Relaxed surfaces of ZrWSi (Pnma)

Miller indices refer to the conventional cell with roughly a = 6.9 Å, b = 3.5 Å, c = 8.1 Å. A slab's termination, or an adsorbate's site, needn't be the most stable one. Unless it was free, the lattice is the bulk crystal's, which may come from another functional.

A (210) slab (20 Si, 20 W and 20 Zr atoms), relaxed in PBEsol:
60
Lattice="8.1649 0 0 0 9.8595 0 0 0 26.1567" pbc="T T F"
Si 1.018 0.532 7.464
Si 3.064 5.461 7.464
Zr 2.615 2.762 7.834
Zr 1.468 7.692 7.834
W 7.747 2.447 8.334
W 0.574 4.846 8.265
W 4.5 7.377 8.334
W 3.508 9.776 8.265
Si 5.226 1.769 8.528
Si 7.021 6.699 8.528
Zr 5.442 4.474 8.579
Zr 6.806 9.404 8.579
Si 1.189 3.087 10.061
Si 2.894 8.017 10.061
Zr 1.35 0.394 10.212
Zr 2.733 5.324 10.212
W 3.632 2.488 10.565
W 7.684 4.915 10.605
W 0.45 7.418 10.565
W 4.563 9.844 10.605
Zr 6.781 2.066 10.99
Zr 5.467 6.996 10.99
Si 5.225 4.301 11.251
Si 7.022 9.23 11.251
Si 2.943 0.694 12.435
Si 1.139 5.624 12.435
Zr 1.367 2.926 12.698
Zr 2.715 7.855 12.698
W 0.484 0.079 13.045
W 3.598 5.008 13.045
W 4.567 2.497 13.112
W 7.681 7.426 13.112
Zr 6.798 4.579 13.459
Zr 5.45 9.509 13.459
Si 7.026 1.881 13.722
Si 5.221 6.811 13.722
Si 2.94 3.204 14.906
Si 1.142 8.134 14.906
Zr 2.698 0.509 15.167
Zr 1.384 5.439 15.167
W 7.715 0.087 15.592
W 0.481 2.59 15.551
W 4.532 5.017 15.592
W 3.601 7.52 15.551
Zr 5.432 2.181 15.945
Zr 6.815 7.111 15.945
Si 6.976 4.418 16.095
Si 5.271 9.348 16.095
Si 1.144 0.806 17.629
Zr 2.723 3.031 17.578
Si 2.939 5.736 17.629
Zr 1.359 7.961 17.578
W 3.665 0.128 17.823
W 0.418 5.058 17.823
W 7.591 2.659 17.891
W 4.657 7.589 17.891
Zr 5.55 4.743 18.322
Zr 6.697 9.673 18.322
Si 5.101 2.044 18.692
Si 7.146 6.973 18.692

A (001) slab (8 Si, 8 W and 8 Zr atoms), relaxed in PBEsol:
24
Lattice="3.5118 0 0 0 6.9195 0 0 0 29.9684" pbc="T T F"
Zr 0.878 3.836 7.625
Si 2.634 1.728 7.693
W 2.634 6.028 8.43
W 0.878 0.89 9.322
Si 0.878 5.213 10.012
Zr 2.634 3.177 10.227
Zr 2.634 6.613 11.569
Si 0.878 1.761 11.781
W 0.878 4.343 12.461
W 2.634 2.537 13.429
Si 2.634 5.125 14.089
Zr 0.878 0.266 14.301
Zr 0.878 3.726 15.668
Si 2.634 1.666 15.88
W 2.634 5.997 16.54
W 0.878 0.883 17.508
Si 0.878 5.22 18.187
Zr 2.634 3.153 18.4
Zr 2.634 6.637 19.741
Si 0.878 1.753 19.956
W 0.878 4.35 20.646
W 2.634 2.568 21.538
Zr 0.878 0.376 22.343
Si 2.634 5.188 22.275

A (102) slab (12 Si, 12 W and 12 Zr atoms), relaxed in PBEsol with the first 12 atoms held:
36
Lattice="3.5118 0 0 0 16.068 0 0 0 25.11" pbc="T T F"
Zr 0.878 3.701 11.016
W 2.634 6.105 11.419
W 0.878 8.153 11.498
Zr 2.634 10.556 11.901
W 2.634 1.545 12.34
Zr 2.634 14.228 12.487
Si 2.634 4.108 13.084
Si 0.878 12.222 13.131
Si 0.878 0.041 13.35
Si 2.634 7.995 13.303
Zr 0.878 5.989 13.947
W 0.878 2.604 14.094
Zr 0.878 14.008 7.601
W 2.634 0.203 7.986
W 0.878 2.139 8.068
Zr 2.634 4.369 8.41
W 2.634 11.797 8.899
Zr 2.634 8.279 9.162
Si 0.878 6.185 9.549
Si 2.634 14.296 9.59
Si 2.634 2.042 9.829
Si 0.878 10.178 9.782
Zr 0.878 0.066 10.434
W 0.878 12.724 10.533
Zr 0.878 9.656 14.546
W 2.634 12.002 14.922
W 0.878 14.104 14.998
Zr 2.634 0.427 15.495
W 2.634 7.499 15.862
Zr 2.634 4.098 15.962
Si 0.878 2.121 16.621
Si 2.634 10.066 16.656
Si 2.634 13.941 16.799
Si 0.878 5.962 16.979
Zr 0.878 11.957 17.304
W 0.878 8.442 17.402

A (112) slab (20 Si, 20 W and 20 Zr atoms), relaxed in PBEsol:
60
Lattice="7.7596 0 0 3.1787 10.2904 0 0 0 26.303" pbc="T T F"
Si 4.36 1.961 7.444
Si 10.697 9.802 7.596
W 5.874 3.852 7.799
Zr 1.767 1.305 7.915
Zr 7.801 6.377 8.172
W 2.78 7.395 8.335
W 5.127 8.645 8.34
Zr 7.987 9.648 8.325
Si 5.09 6.161 8.413
Zr 3.11 4.32 8.545
Si 8.237 3.711 8.627
W 6.656 1.664 8.869
Si 2.777 0.046 10.011
W 4.252 2.084 10.031
Si 9.013 7.953 10.169
Zr 3.337 9.744 10.368
Zr 6.128 4.453 10.487
W 8.932 5.47 10.631
W 3.609 6.695 10.653
Zr 6.385 7.736 10.764
Zr 1.422 2.452 10.955
Si 3.494 4.251 11.209
W 8.252 10.13 11.311
Si 6.562 1.882 11.364
W 2.668 0.167 12.51
Si 4.365 8.413 12.479
Si 7.46 6.027 12.609
Zr 9.483 7.854 12.846
Zr 4.522 2.562 13.045
W 1.994 4.811 13.139
W 7.355 3.573 13.164
Zr 4.827 5.822 13.258
Zr 7.625 0.53 13.457
Si 1.889 2.357 13.694
W 6.681 8.218 13.793
Si 8.163 10.262 13.824
Si 2.787 6.502 14.939
W 4.276 8.544 14.992
Si 5.855 4.133 15.094
Zr 7.927 5.932 15.348
Zr 2.964 0.649 15.539
W 5.74 1.689 15.65
W 8.177 2.915 15.672
Zr 3.221 3.931 15.816
Zr 9.191 8.93 15.935
Si 0.336 0.431 16.134
W 5.097 6.301 16.272
Si 6.572 8.339 16.292
W 2.693 6.721 17.434
Si 8.872 4.673 17.676
Zr 6.239 4.065 17.758
Si 4.259 2.223 17.89
W 6.569 0.99 17.968
Zr 4.541 9.026 17.978
W 7.401 10.029 17.963
Zr 1.548 2.007 18.131
Zr 7.582 7.08 18.388
W 3.475 4.533 18.504
Si 9.59 8.873 18.707
Si 4.989 6.424 18.859
